Relaxed structures: amorphous SiO2/HfO2 with an oxide layer of 50% Rb and 50% Y

Each slab has the added oxide between SiO2 below and HfO2 above. Learned potentials melted, quenched and relaxed it. DFT then relaxed only its middle, for up to 12 steps.

A slab (Hf24O104Rb4Si24Y4), relaxed in r2SCAN:
160
Lattice="10.5 0 0 0 10.5 0 0 0 29" pbc="T T F"
O 8.869 8.301 5.229
O 10.175 5.834 5.35
O 0.759 0.532 5.486
O 0.396 3.266 5.532
O 6.502 7.397 5.476
O 6.655 10.052 5.479
O 6.299 2.237 5.615
O 8.28 4 5.63
O 0.887 8.255 5.791
Si 10.03 7.358 5.917
Si 7.415 8.677 5.873
Si 9.808 4.388 6.024
O 5.803 4.938 6.028
Si 6.811 3.659 6.222
Si 0.844 1.93 6.337
Si 6.358 0.833 6.46
Si 0.954 9.727 6.472
Si 6.037 6.415 6.671
O 2.39 1.992 6.9
O 2.43 9.941 7.14
O 4.859 0.7 7.176
O 4.779 7.23 7.313
O 7.738 0.859 7.359
O 10.222 1.77 7.536
O 9.678 7.114 7.48
O 7.6 8.695 7.515
O 10.159 9.803 7.494
Si 3.263 0.778 7.61
O 9.866 4.404 7.639
O 6.827 3.411 7.818
O 7.197 6.24 7.83
Si 9.21 0.554 8.006
Si 8.287 7.394 8.248
O 2.878 5.903 8.38
O 4.265 3.652 8.637
Si 3.914 7.117 8.656
Si 0.098 4.51 9.048
Si 5.833 3.233 9.104
O 1.552 3.771 9.079
O 3.192 0.864 9.244
Si 3.01 4.483 9.194
O 3.041 8.356 9.249
O 0.424 6.048 9.443
O 8.843 0.182 9.541
O 5.826 1.802 9.679
Rb 6.074 9.724 9.716
O 8.735 7.524 9.804
O 4.945 6.801 9.881
O 9.52 4.044 10.17
O 6.347 4.38 10.189
Si 10.169 7.022 10.473
Si 2.387 8.435 10.745
O 3.322 4.908 10.76
O 0.787 8.147 10.819
Si 3.162 0.884 10.884
Si 8.834 0.479 11.177
O 10.139 1.429 11.233
Si 4.246 6.157 11.217
O 2.541 9.917 11.319
O 7.483 1.336 11.52
O 2.17 2.033 11.469
O 4.59 0.844 11.656
Si 9.483 4.536 11.722
O 3.226 7.368 11.724
Si 6.402 4.403 11.795
O 9.87 6.133 11.8
Si 6.006 1.513 12.222
Si 0.704 2.102 12.232
O 5.434 5.706 12.231
O 8.826 9.734 12.173
O 7.961 4.486 12.333
O 5.722 3.108 12.435
O 0.099 3.643 12.486
O 0.717 1.345 13.613
O 6.202 0.844 13.674
Rb 1.008 8.571 13.84
Y 7.997 9.433 14.305
O 7.885 7.321 14.395
Rb 8.549 2.212 14.945
Rb 4.871 7.077 14.985
Hf 8.13 5.665 15.417
O 6.745 4.324 15.486
O 9.837 9.867 15.547
Y 4.875 0.876 15.554
Y 1.559 1.202 15.571
O 3.172 2.619 15.568
O 3.058 10.103 15.628
O 6.394 9.703 15.668
O 9.824 4.754 15.763
O 5.1 2.642 17.219
O 1.081 2.742 17.198
Hf 3.146 3.754 17.238
O 7.655 5.972 17.29
O 4.632 5.223 17.449
O 4.578 8.046 17.432
O 1.322 0.234 17.547
O 8.36 0.498 17.537
O 1.607 5.247 17.507
Hf 10.001 9.664 17.546
O 8.375 3.296 17.614
Hf 6.458 4.125 17.649
O 4.694 0.152 17.662
Hf 10.257 4.187 17.676
O 1.08 8.197 17.76
Y 6.587 9.389 17.814
Hf 3.012 9.352 17.853
O 8.684 8.3 18.088
O 3.071 2.653 18.911
Hf 1.489 6.617 19.03
Hf 4.693 6.7 18.998
Hf 4.888 1.542 19.089
Hf 1.273 1.554 19.097
Hf 8.324 1.733 19.09
Hf 8.037 6.745 19.13
O 10.012 5.696 19.24
O 6.529 2.756 19.259
O 10.158 2.805 19.321
O 6.395 7.839 19.349
O 3.037 7.927 19.35
O 2.975 0.149 19.533
O 10.087 0.176 19.487
O 6.494 5.327 19.462
O 6.558 0.264 19.563
O 3.07 5.424 19.599
O 1.276 1.327 21.18
O 4.78 1.322 21.179
O 8.284 1.326 21.184
O 1.28 6.577 21.192
O 4.782 6.572 21.189
O 8.287 6.575 21.188
O 1.283 4.05 21.388
O 4.779 4.046 21.378
O 8.285 4.049 21.383
O 1.284 9.297 21.38
O 4.785 9.295 21.374
O 8.288 9.297 21.377
Hf 3.033 5.164 21.675
Hf 6.532 5.163 21.669
Hf 10.034 5.166 21.676
Hf 3.034 10.412 21.66
Hf 6.536 10.413 21.663
Hf 10.035 10.416 21.666
Hf 1.281 2.574 22.77
Hf 4.78 2.575 22.765
Hf 8.282 2.577 22.77
Hf 1.285 7.831 22.775
Hf 4.786 7.829 22.77
Hf 8.287 7.829 22.77
O 3.03 1.281 23.131
O 6.532 1.282 23.136
O 10.032 1.284 23.14
O 3.034 6.535 23.146
O 6.537 6.533 23.14
O 10.034 6.536 23.15
O 3.034 3.723 23.203
O 6.529 3.723 23.193
O 10.031 3.725 23.202
O 3.037 8.978 23.193
O 6.536 8.975 23.191
O 10.036 8.98 23.198

A slab (Hf24O104Rb4Si24Y4), relaxed in r2SCAN:
160
Lattice="10.5 0 0 0 10.5 0 0 0 29" pbc="T T F"
O 4.819 0.511 5.106
O 2.461 5.691 5.269
O 5.513 8.206 5.258
O 10.147 10.12 5.346
O 2.208 0.648 5.434
O 5.112 5.533 5.447
O 7.657 6.452 5.411
O 1.726 8.403 5.373
O 7.354 10.024 5.374
O 3.628 3.132 5.46
O 10.402 6.494 5.64
Si 5.764 9.775 5.701
Si 3.611 1.467 5.782
Si 6.106 6.777 5.85
Si 3.704 4.766 5.872
Si 1.471 6.856 5.907
Si 1.202 9.896 5.853
Si 8.765 9.824 6.191
Si 8.962 6.721 6.382
O 8.879 8.307 6.787
O 5.441 9.821 7.308
O 8.666 0.412 7.38
O 3.866 1.414 7.383
O 8.414 3.063 7.528
O 3.632 4.993 7.493
O 1.766 6.825 7.516
O 6.324 6.992 7.455
O 1.096 9.805 7.457
O 8.94 5.704 7.661
Si 5.03 0.634 8.2
O 6.371 1.542 8.25
Si 7.987 1.631 8.177
Si 3.048 6.274 8.338
Si 8.961 4.293 8.458
O 4.09 7.516 8.536
O 0.04 3.918 8.819
Si 5.568 6.829 8.839
Si 1.055 9.626 9.099
O 5.411 5.202 9.177
O 0.591 8.121 9.641
O 4.88 0.153 9.708
O 2.512 9.862 9.697
O 0.146 0.309 9.785
O 8.409 1.479 9.76
O 7.983 4.547 9.758
O 2.448 6.082 9.821
O 6.625 6.962 10.127
Si 6.616 5.257 10.278
Si 0.509 4.035 10.361
Si 1.213 6.854 10.571
Si 9.742 1.352 10.675
O 2.012 3.546 10.657
Si 3.653 10.363 10.73
O 0.16 5.576 10.783
O 10.098 2.893 11.047
O 3.34 1.35 11.317
O 6.149 4.704 11.691
Rb 9.156 8.45 11.845
Si 2.652 2.677 11.88
O 4.008 9.34 11.876
O 1.486 7.375 12.028
O 9.715 0.755 12.196
O 3.743 3.673 12.55
O 1.482 2.229 12.913
Si 5.204 4.269 12.968
Si 0.431 1.006 13.363
Y 2.663 8.55 13.439
O 1.204 10.121 13.465
Rb 6.128 0.225 13.552
O 5.969 3.03 13.696
O 5.096 5.508 13.977
O 8.706 7.793 14.396
O 8.026 4.532 14.549
Rb 0.29 5.27 14.595
O 10.334 1.517 14.756
O 3.951 9.665 14.858
Si 6.979 3.377 14.98
Y 7.066 6.399 15.012
O 2.895 7.089 15.243
O 7.64 1.953 15.305
Si 9.138 8.277 15.917
Y 3.899 5.21 16.121
O 8.918 9.88 16.147
Rb 2.355 1.056 16.155
O 6.067 4.007 16.177
O 5.473 7.241 16.336
Hf 9.161 1.307 16.403
O 0.13 7.894 16.41
Hf 3.905 8.489 16.354
O 2.374 3.692 16.573
O 8.057 7.365 16.736
O 10.451 2.36 17.572
O 2.433 8.782 17.784
O 4.785 9.677 17.765
O 10.412 5.532 17.939
O 7.817 1.871 17.997
O 5.189 2.039 18.033
O 5.066 5.417 18.022
O 2.495 5.853 17.952
Hf 1.115 3.978 18.143
O 7.598 5.386 18.19
Hf 1.065 7.314 18.151
Hf 6.517 7.158 18.264
Hf 6.262 3.759 18.436
O 7.297 9.109 18.384
Hf 6.222 0.359 18.592
O 9.926 0.188 19.152
O 4.842 7.463 19.471
O 10.043 7.527 19.451
Y 3.67 2.047 19.633
Hf 9.11 2.012 19.61
Hf 9.02 5.509 19.585
Hf 3.745 5.663 19.607
Hf 3.553 9.194 19.582
Hf 8.826 9.155 19.69
O 10.138 3.768 19.76
O 2.296 3.893 19.822
O 4.91 3.925 19.92
O 2.334 0.256 20.032
O 7.62 3.671 20.039
O 4.95 0.201 20.056
O 7.602 7.179 20.075
O 2.288 7.359 20.052
O 7.612 0.426 20.168
O 3.486 2.053 21.724
O 8.738 2.054 21.742
O 3.481 5.552 21.723
O 8.733 5.557 21.741
O 3.487 9.066 21.725
O 8.742 9.063 21.742
O 0.956 2.053 21.928
O 6.212 2.056 21.934
O 0.953 5.552 21.925
O 6.208 5.557 21.928
O 0.959 9.055 21.93
O 6.213 9.058 21.933
Hf 2.073 0.305 22.21
Hf 7.328 0.307 22.227
Hf 2.07 3.803 22.208
Hf 7.324 3.806 22.224
Hf 2.068 7.304 22.206
Hf 7.323 7.306 22.225
Hf 4.733 2.055 23.315
Hf 9.99 2.051 23.325
Hf 4.732 5.555 23.312
Hf 9.988 5.551 23.324
Hf 4.736 9.058 23.313
Hf 9.992 9.053 23.325
O 0.639 0.302 23.745
O 3.442 0.31 23.686
O 5.882 0.305 23.747
O 8.696 0.306 23.703
O 0.635 3.802 23.742
O 3.439 3.807 23.681
O 5.878 3.808 23.742
O 8.692 3.805 23.698
O 0.635 7.3 23.74
O 3.439 7.307 23.675
O 5.878 7.306 23.744
O 8.693 7.306 23.698

A slab (Hf24O104Rb4Si24Y4), relaxed in r2SCAN:
160
Lattice="10.5 0 0 0 10.5 0 0 0 29" pbc="T T F"
O 3.032 5.545 5.129
O 3.666 2.724 5.206
O 1.016 7.548 5.163
O 8.821 7.913 5.43
O 10.329 9.98 5.354
O 4.324 0.111 5.59
O 6.169 8.656 5.554
O 1.853 0.997 5.737
O 6.963 6.157 5.794
Si 2.386 6.914 5.811
O 3.54 8.05 5.792
Si 10.304 8.427 5.832
O 9.912 2.078 5.85
Si 3.625 4.202 5.895
Si 3.38 1.358 6.057
Si 7.364 7.682 6.098
Si 4.714 9.126 6.135
Si 0.332 0.782 6.173
O 7.902 3.769 6.282
O 5.187 4.408 6.263
O 10.488 4.592 6.574
Si 6.7 4.818 6.64
Si 9.413 3.357 6.718
O 2.556 3.998 7.119
O 1.871 6.428 7.295
Si 1.29 4.928 7.531
O 10.494 8.426 7.463
O 3.558 1.579 7.664
O 7.48 7.823 7.697
O 4.841 9.188 7.736
O 0.295 0.471 7.776
O 9.469 2.91 8.278
O 6.757 5.049 8.251
Si 10.331 9.633 8.552
O 4.723 3.605 8.879
O 0.898 4.576 9.046
Si 4.027 2.139 9.091
O 8.78 9.685 9.067
Si 7.675 8.46 9.155
Si 4.917 9.815 9.241
O 5.09 0.932 9.465
Si 10.146 3.662 9.544
Si 6.032 4.341 9.518
O 6.298 9.08 9.784
O 0.785 9.346 9.819
O 3.459 9.484 9.852
O 2.754 2.42 10.059
O 8.316 7.309 10.065
O 9.065 4.687 10.155
O 6.763 3.152 10.421
O 0.179 2.472 10.519
O 5.832 5.509 10.646
Si 2.109 9.511 10.772
Si 9.08 6.141 10.914
Si 1.643 2.075 11.187
O 0.03 6.506 11.36
O 1.825 0.488 11.461
Rb 9.124 0.326 11.826
O 2.366 8.335 11.83
O 4.646 2.308 11.932
Si 6.194 2.843 11.914
Si 6.489 5.643 12.167
O 8.084 5.925 12.187
O 4.926 10.089 12.291
O 1.528 2.875 12.609
O 6.749 1.544 12.757
Si 5.083 1.016 12.921
O 6.328 4.158 12.855
O 5.782 6.739 13.031
Y 1.041 7.025 13.144
Y 4.259 8.192 13.07
O 0.258 9.289 13.268
Si 0.886 3.307 14.076
O 0.841 4.929 14.312
O 4.568 1.3 14.394
O 2.896 7.064 14.445
O 9.903 2.737 14.609
Si 0.388 9.222 14.844
O 10.48 7.62 15.04
Rb 7.493 8.339 14.973
O 4.812 8.794 15.02
O 1.749 2.513 15.235
Rb 6.979 2.478 15.5
O 1.892 9.515 15.471
Rb 3.775 4.552 15.669
O 9.883 10.18 15.717
Y 3.147 0.881 15.963
Hf 3.414 8.088 16.142
Y 0.018 6.038 16.502
Hf 10.406 2.63 16.597
O 9.025 4.205 17.128
O 4.426 2.148 17.187
O 1.147 4.122 17.286
O 1.73 7.126 17.268
O 3.962 9.737 17.342
O 9.302 7.87 17.415
O 4.584 7.011 17.49
O 1.093 1.327 17.639
O 8.888 1.511 17.572
Hf 9.928 9.981 17.703
O 1.259 9.516 18.529
O 8.041 9.748 18.487
O 4.951 4.42 18.618
Hf 4.753 2.457 19
Hf 8.546 4.452 19.048
O 10.364 5.819 19.023
O 7.323 6.002 18.979
Hf 1.404 7.576 19.147
Hf 8.242 7.807 19.107
Hf 4.72 9.662 19.136
O 6.037 0.744 19.234
Hf 1.39 4.404 19.233
Hf 4.794 6.224 19.215
Hf 8.069 1.105 19.404
Hf 1.475 0.823 19.549
O 2.726 5.877 19.481
O 3.463 0.65 19.606
O 7.087 3.025 19.59
O 9.98 0.527 19.704
O 6.236 8.229 19.748
O 2.786 2.987 19.763
O 10.14 3.262 19.791
O 3.252 8.304 19.826
O 10.039 8.235 19.903
O 1.308 4.527 21.429
O 4.817 4.526 21.425
O 8.314 4.526 21.429
O 1.312 9.78 21.429
O 4.819 9.782 21.424
O 8.322 9.776 21.433
O 1.312 2.002 21.618
O 4.815 2.005 21.618
O 8.313 1.998 21.618
O 1.317 7.255 21.62
O 4.82 7.257 21.609
O 8.322 7.251 21.62
Hf 3.063 3.123 21.911
Hf 6.566 3.123 21.912
Hf 10.062 3.121 21.911
Hf 3.069 8.374 21.907
Hf 6.573 8.374 21.907
Hf 10.069 8.375 21.918
Hf 1.315 0.538 23.01
Hf 4.816 0.539 23.007
Hf 8.315 0.538 23.014
Hf 1.313 5.788 23.009
Hf 4.816 5.792 23.002
Hf 8.315 5.787 23.011
O 3.064 1.691 23.438
O 6.564 1.692 23.442
O 10.063 1.69 23.438
O 3.064 4.502 23.375
O 6.567 4.501 23.381
O 10.063 4.497 23.381
O 3.07 6.941 23.432
O 6.564 6.942 23.433
O 10.066 6.939 23.445
O 10.07 9.749 23.39
O 3.071 9.75 23.375
O 6.567 9.751 23.377

A slab (Hf24O104Rb4Si24Y4), relaxed in r2SCAN:
160
Lattice="10.5 0 0 0 10.5 0 0 0 29" pbc="T T F"
O 9.397 2.346 5.064
O 0.727 4.237 5.098
O 8.346 4.826 5.071
O 1.41 1.772 5.534
Si 9.644 3.925 5.466
O 10.32 10.194 5.555
O 3.377 3.662 5.742
O 6.551 6.678 5.678
Si 10.37 1.303 5.85
Si 1.814 3.294 5.944
O 2.364 9.515 6.059
Si 7.235 5.285 6.188
O 6.019 4.172 6.333
O 4.699 8.564 6.283
Si 0.819 9.331 6.51
O 4.219 6.012 6.603
Si 4.443 4.417 6.725
Si 5.361 7.169 6.67
O 0.429 7.787 6.838
O 9.6 4.135 7.053
Si 3.451 9.07 7.187
O 9.992 1.498 7.432
O 1.483 3.366 7.542
O 7.773 5.666 7.697
O 2.749 7.837 8.025
O 0.869 9.965 8.01
O 4.112 3.984 8.25
Si 0.24 4.218 8.172
Si 1.226 7.245 8.187
O 5.928 7.349 8.198
O 4.053 10.207 8.19
O 0.948 5.666 8.283
O 8.178 8.433 8.396
Si 7.481 6.984 8.623
Si 10.428 0.563 8.685
Rb 7.538 2.843 8.87
O 6.609 10.486 8.874
O 9.096 0.145 9.418
Si 5.066 0.155 9.377
O 0.213 7.449 9.509
Si 7.863 9.63 9.465
O 0.641 1.607 9.644
O 4.98 1.787 9.576
O 9.95 4.517 9.617
Si 4.152 3.225 9.723
O 8.195 6.438 9.977
Si 9.825 6.18 10.172
O 2.762 2.762 10.349
O 4.974 4.301 10.602
O 4.885 9.699 10.643
Si 1.577 1.793 10.983
O 7.695 9.161 10.955
O 4.886 7.011 11.2
O 2.091 0.272 11.306
O 10.114 6.173 11.745
Si 4.577 5.468 11.78
Si 4.834 8.521 11.813
O 0.808 2.594 12.099
O 3.052 5.33 12.128
O 0.827 8.494 12.228
Rb 8.688 3.378 12.268
Si 1.954 9.633 12.543
O 3.441 8.87 12.572
Si 7.67 9.274 12.64
O 6.09 8.725 12.832
O 5.666 5.142 12.921
Si 10.294 7.42 12.926
O 8.836 8.172 13.042
O 7.773 0.238 13.234
Y 1.404 4.46 13.311
Rb 4.436 1.207 13.623
O 1.684 10.424 13.862
O 0.458 6.528 14.082
O 2.521 3.04 14.333
O 7.301 3.661 14.377
Si 6.06 4.668 14.459
O 10.335 3.703 14.68
Y 0.757 1.602 14.988
O 4.882 3.844 15.152
O 6.26 6.111 15.234
Y 7.569 1.643 15.361
Rb 4.539 8.641 15.497
O 8.781 6.835 15.69
O 9.443 0.848 15.949
O 5.836 0.677 15.976
Y 10.326 5.435 16.095
O 2.49 1.343 16.203
Hf 3.321 3.259 16.195
Si 7.436 6.443 16.359
O 1.946 4.744 16.461
O 7.346 5.091 17.317
O 6.851 7.513 17.454
O 7.568 2.13 17.657
O 0.764 6.926 17.687
O 0.626 9.885 17.743
O 0.599 1.994 17.837
O 4.159 2.102 17.795
O 4.168 4.639 17.787
O 4.049 10.007 17.842
O 7.647 10.052 17.84
O 4.05 7.191 17.859
Hf 5.845 0.601 18.023
Hf 9.43 0.574 18.006
Hf 2.294 0.575 18.138
Hf 2.444 5.94 18.14
Hf 5.695 5.897 18.3
O 9.509 4.288 18.805
Hf 7.767 3.332 19.223
Hf 0.499 8.35 19.258
Hf 7.657 8.549 19.317
Hf 0.541 3.196 19.397
Hf 4.186 3.237 19.407
O 2.215 4.344 19.355
Hf 4.057 8.61 19.387
O 5.852 9.608 19.534
O 9.396 9.658 19.532
O 5.989 4.372 19.565
O 2.272 9.558 19.588
O 2.409 1.833 19.788
O 5.812 1.854 19.753
O 9.279 1.883 19.771
O 2.325 7.069 19.838
O 9.248 7.201 19.764
O 5.847 7.104 19.852
O 4.082 3.012 21.449
O 7.582 3.014 21.45
O 0.576 3.016 21.451
O 0.574 8.267 21.464
O 4.081 8.264 21.461
O 7.582 8.266 21.463
O 0.583 0.488 21.65
O 4.083 0.485 21.647
O 7.584 0.486 21.65
O 0.584 5.741 21.657
O 4.084 5.739 21.653
O 7.585 5.739 21.655
Hf 2.333 1.601 21.932
Hf 5.835 1.6 21.933
Hf 9.333 1.604 21.935
Hf 2.333 6.853 21.947
Hf 5.835 6.852 21.946
Hf 9.333 6.857 21.95
Hf 0.584 4.265 23.038
Hf 4.084 4.263 23.035
Hf 7.585 4.263 23.038
Hf 0.582 9.52 23.045
Hf 4.083 9.519 23.042
Hf 7.583 9.518 23.044
O 2.332 2.971 23.403
O 5.833 2.97 23.404
O 9.332 2.971 23.41
O 2.33 8.224 23.417
O 5.832 8.223 23.418
O 9.331 8.224 23.425
O 2.334 0.166 23.463
O 5.832 0.166 23.464
O 9.334 0.167 23.466
O 2.337 5.411 23.469
O 5.834 5.41 23.468
O 9.335 5.412 23.47

A slab (Hf24O104Rb4Si24Y4), relaxed in r2SCAN:
160
Lattice="10.5 0 0 0 10.5 0 0 0 29" pbc="T T F"
O 6.332 1.3 5.032
O 9.19 0.723 5.053
O 3.861 0.31 5.195
O 1.359 10.039 5.278
O 3.289 8.157 5.459
O 3.444 5.372 5.611
Si 7.74 1.018 5.806
Si 2.856 9.693 5.841
Si 10.483 0.13 5.924
Si 4.929 1.329 5.886
O 4.402 2.863 5.966
Si 3.821 6.833 6.238
O 5.456 6.79 6.255
O 7.414 4.981 6.525
O 1.947 3.514 6.611
Si 3.469 4.04 6.561
O 8.003 7.577 6.621
O 7.447 10.14 6.588
O 0.426 1.409 6.794
O 7.867 2.301 6.793
O 9.841 3.925 6.759
O 9.927 9.384 6.797
Si 6.879 6.454 6.95
Si 0.567 2.962 7.185
Si 8.284 3.799 7.22
Si 8.409 9.022 7.226
O 5.157 0.792 7.419
O 3.045 9.826 7.471
O 3.082 6.84 7.716
O 3.98 4.497 8.066
O 5.314 8.679 8.239
Si 4.472 10.071 8.245
O 6.716 6.516 8.569
O 0.556 2.949 8.803
O 8.104 3.951 8.812
O 8.279 9.181 8.818
Si 3.241 5.715 8.872
O 1.898 4.984 9.406
Si 6.68 9.041 9.381
Si 7.559 5.402 9.563
O 3.774 10.466 9.719
O 6.259 10.465 9.841
Rb 8.556 1.449 9.936
Si 1.552 3.495 9.924
O 8.938 6.243 9.881
O 2.67 2.32 10.034
O 3.856 6.306 10.235
O 10.145 8.463 10.581
Si 2.828 0.826 10.663
O 7.219 8.109 10.694
O 1.394 0.016 10.881
O 6.734 5.18 10.889
Si 8.817 7.54 10.851
O 2.318 8.156 11.3
O 0.961 3.663 11.423
Si 0.949 9.009 11.421
Si 3.228 6.845 11.658
O 3.381 1.093 12.215
O 8.391 2.43 12.407
O 2.113 5.873 12.383
O 8.717 7.135 12.43
Rb 5.62 9.951 12.397
O 5.62 2.436 12.468
O 4.494 7.077 12.607
Si 1.783 4.317 12.694
Y 6.51 6.236 12.724
O 3.268 3.657 12.769
O 0.378 9.076 12.927
Si 4.126 2.322 13.048
Rb 0.231 1.299 13.11
Si 7.078 2.701 13.235
O 7.091 4.315 13.658
O 0.895 3.995 13.98
Hf 9.354 8.418 14.098
O 7.274 8.592 14.199
O 7.015 1.662 14.522
Y 9.178 4.51 14.605
O 4.184 2.095 14.665
O 9.922 6.843 14.964
O 4.795 9.512 15.074
O 9.587 2.379 15.305
Si 6.186 8.722 15.444
O 9.646 9.987 15.383
Rb 2.773 6.592 15.521
O 5.793 7.185 15.737
O 1.847 0.921 15.792
Hf 8.178 1.141 16.051
Hf 0.962 2.922 16.078
Si 4.179 2.999 16.096
O 7.898 5.398 16.091
O 2.77 3.754 16.155
O 5.299 4.125 16.269
Hf 3.597 10.431 16.386
O 0.071 4.596 16.522
O 6.86 9.703 16.596
O 2.22 9.113 16.701
Hf 0.503 10.184 17.002
Hf 6.204 5.694 17.087
O 4.237 1.8 17.22
Y 9.547 6.325 17.15
O 7.55 2.427 17.362
O 0.078 8.2 17.637
O 0.465 1.843 17.671
O 8.972 0.083 17.845
O 7.529 7.432 17.998
O 4.577 6.613 18.122
O 4.188 9.835 18.35
Hf 7.503 9.549 18.624
O 7.173 4.91 18.866
O 0.776 10.223 19.172
O 6.596 0.686 19.273
Hf 7.433 2.623 19.292
Hf 4.183 8.043 19.303
O 9.729 6.321 19.393
Y 4.324 1.44 19.512
Hf 0.538 1.674 19.641
Hf 0.355 8.168 19.561
Hf 7.803 6.568 19.767
O 2.285 2.467 19.965
O 9.322 2.775 20.047
O 5.663 3.026 20.107
O 2.31 8.114 20.079
O 6.045 8.256 20.054
O 8.921 8.658 20.073
O 0.529 1.742 21.756
O 4.025 1.743 21.757
O 7.528 1.742 21.757
O 0.529 6.993 21.76
O 4.026 6.992 21.761
O 7.525 6.994 21.761
O 0.526 4.264 21.948
O 4.029 9.517 21.95
O 4.027 4.265 21.953
O 7.527 4.265 21.951
O 0.526 9.514 21.951
O 7.526 9.514 21.954
Hf 2.276 3.146 22.241
Hf 5.776 3.147 22.241
Hf 9.276 3.146 22.241
Hf 2.277 8.397 22.244
Hf 5.775 8.395 22.247
Hf 9.276 8.396 22.245
Hf 0.527 0.481 23.337
Hf 4.028 0.481 23.339
Hf 7.527 0.48 23.34
Hf 0.527 5.73 23.339
Hf 4.026 5.73 23.342
Hf 7.527 5.73 23.34
O 2.275 1.77 23.714
O 5.777 1.765 23.709
O 9.276 1.766 23.71
O 2.276 7.021 23.716
O 5.774 7.016 23.716
O 9.277 7.017 23.714
O 2.274 4.579 23.768
O 5.778 4.575 23.77
O 9.277 4.577 23.768
O 2.278 9.831 23.767
O 5.776 9.824 23.775
O 9.277 9.827 23.772

A slab (Hf24O104Rb4Si24Y4), relaxed in r2SCAN:
160
Lattice="10.5 0 0 0 10.5 0 0 0 29" pbc="T T F"
O 3.067 4.83 5.067
O 4.667 7.1 5.135
O 5.625 4.54 5.186
O 2.52 8.545 5.262
O 5.421 1.825 5.447
O 1.335 2.779 5.476
O 0.708 10.421 5.519
Si 4.436 5.567 5.581
O 0.04 7.7 5.596
O 4.965 9.688 5.579
O 9.241 5.176 5.707
O 7.597 3.036 5.946
Si 4.02 8.399 5.871
O 3.071 0.876 5.968
Si 1.106 8.886 5.979
Si 1.522 1.25 6.082
Si 5.995 3.208 6.051
Si 2.011 4.146 6.109
Si 4.64 0.647 6.213
Si 10.241 6.297 6.374
O 1.077 5.396 6.562
Si 8.636 4.002 6.676
O 4.352 5.691 7.201
O 9.753 3.099 7.417
O 2.792 3.655 7.462
O 3.855 8.33 7.501
O 1.115 1.322 7.627
O 5.402 3.393 7.576
O 1.316 8.785 7.606
O 5.012 0.699 7.797
O 7.817 4.798 7.833
O 9.558 6.74 7.794
Si 4.153 4.334 8.06
Si 10.461 2.067 8.435
Si 2.661 8.774 8.523
Si 8.626 5.834 8.762
O 9.299 1.192 9.089
O 2.881 10.265 9.087
Si 4.41 0.274 9.222
O 6.797 2.276 9.476
O 7.507 6.644 9.636
O 0.762 2.742 9.736
O 4.585 4.159 9.657
O 2.458 7.767 9.721
O 9.554 5.11 9.838
Si 7.986 1.275 10.004
O 1.931 5.158 9.993
O 5.116 9.561 10.03
O 7.57 10.213 10.02
O 4.325 1.612 10.09
Si 5.409 2.821 10.189
Si 1.419 3.823 10.829
Si 2.057 6.611 10.788
Si 6.425 9.618 10.997
Si 7.146 6.629 11.249
O 0.495 6.916 11.249
Si 9.937 5.677 11.333
O 8.197 1.737 11.548
Rb 1.793 0.611 11.57
O 6.845 8.216 11.639
O 5.776 2.874 11.788
O 2.595 3.262 11.751
O 5.962 5.765 11.811
O 0.222 4.358 11.873
O 8.568 6.212 12.008
O 3.099 6.571 11.957
O 6.133 0.231 12.153
Si 6.812 1.719 12.47
Y 4.139 4.819 12.72
O 7.092 1.889 13.978
O 2.61 5.383 14.459
O 5.168 4.441 14.612
Rb 6.347 7.009 14.579
O 0.078 6.07 14.991
O 8.355 4.952 15.329
Si 1.661 6.211 15.469
Y 6.901 3.276 15.621
Rb 3.731 10.394 15.734
Rb 9.698 10.072 15.764
Y 0.019 3.632 16.022
Si 9.226 6.139 15.958
O 2.005 7.698 15.988
Y 3.517 3.937 16.072
O 8.566 7.577 16.145
O 1.809 2.432 16.222
O 8.894 2.272 16.323
O 5.069 2.335 16.396
O 1.673 5.281 16.824
O 9.652 5.703 17.512
O 7.022 3.404 17.998
O 3.708 8.645 17.997
O 0.046 0.728 18.147
O 7.005 0.892 18.146
O 0.037 3.291 18.14
O 3.78 6.099 18.083
Hf 2.009 7.46 18.127
O 0.05 8.278 18.125
O 6.906 8.664 18.075
O 3.498 0.867 18.18
O 3.47 3.373 18.193
O 6.889 6.15 18.163
Hf 8.607 7.471 18.348
Hf 1.771 2.107 18.448
Hf 8.729 2.115 18.394
Hf 5.277 2.162 18.407
Hf 5.309 7.447 18.628
Hf 7.017 4.746 19.614
Hf 3.484 4.781 19.647
Hf 10.476 4.765 19.589
Hf 0.065 9.873 19.627
O 1.874 8.84 19.708
Hf 3.552 10.014 19.66
Hf 7.016 10.05 19.651
O 8.756 3.628 19.844
O 5.279 3.665 19.84
O 1.666 6.151 19.784
O 8.744 8.896 19.813
O 1.714 3.619 19.913
O 8.836 6.18 20.018
O 5.274 8.873 20.039
O 1.769 0.853 20.108
O 5.268 0.896 20.093
O 8.76 0.885 20.087
O 5.251 6.151 20.175
O 0.015 5.007 21.754
O 3.512 5.005 21.755
O 7.012 5.006 21.753
O 0.014 10.257 21.752
O 3.512 10.256 21.753
O 7.014 10.256 21.75
O 0.015 2.284 21.947
O 3.514 2.283 21.948
O 7.013 2.283 21.946
O 0.014 7.534 21.947
O 7.015 7.533 21.946
O 3.514 7.532 21.95
Hf 1.763 1.171 22.237
Hf 5.263 1.17 22.236
Hf 8.764 1.171 22.235
Hf 1.763 6.419 22.239
Hf 5.264 6.419 22.238
Hf 8.764 6.42 22.238
Hf 0.015 3.755 23.336
Hf 3.514 3.755 23.338
Hf 7.014 3.755 23.337
Hf 0.014 9.007 23.337
Hf 3.515 9.006 23.337
Hf 7.015 9.006 23.334
O 8.764 5.049 23.71
O 1.761 5.05 23.713
O 5.263 5.051 23.713
O 1.762 10.301 23.711
O 5.265 10.301 23.71
O 8.762 10.3 23.708
O 1.765 2.608 23.761
O 5.264 2.61 23.761
O 8.763 2.608 23.76
O 1.764 7.859 23.763
O 5.265 7.861 23.76
O 8.764 7.859 23.762
